Relaxed crystal structures

Sr6HfO8 (Fm-3m), relaxed in HSE06:
{"group": "Fm-3m", "cell": {"a": 10.123}, "sites": [["Sr", "24d", 0, 0.25, 0.25], ["Hf", "4a", 0, 0, 0], ["O", "8c", 0.25, 0.25, 0.25], ["O", "24e", 0.2099, 0, 0]]}

SrY2O4 (Pnma), relaxed in HSE06:
{"group": "Pnma", "cell": {"a": 10.083, "b": 3.4, "c": 11.899}, "sites": [["Sr", "4c", 0.2463, 0.25, 0.1492], ["Y", "4c", 0.0753, 0.25, 0.3874], ["Y", "4c", 0.0778, 0.25, 0.8898], ["O", "4c", 0.0755, 0.25, 0.5768], ["O", "4c", 0.2894, 0.25, 0.8261], ["O", "4c", 0.3755, 0.25, 0.5204], ["O", "4c", 0.4841, 0.25, 0.2841]]}
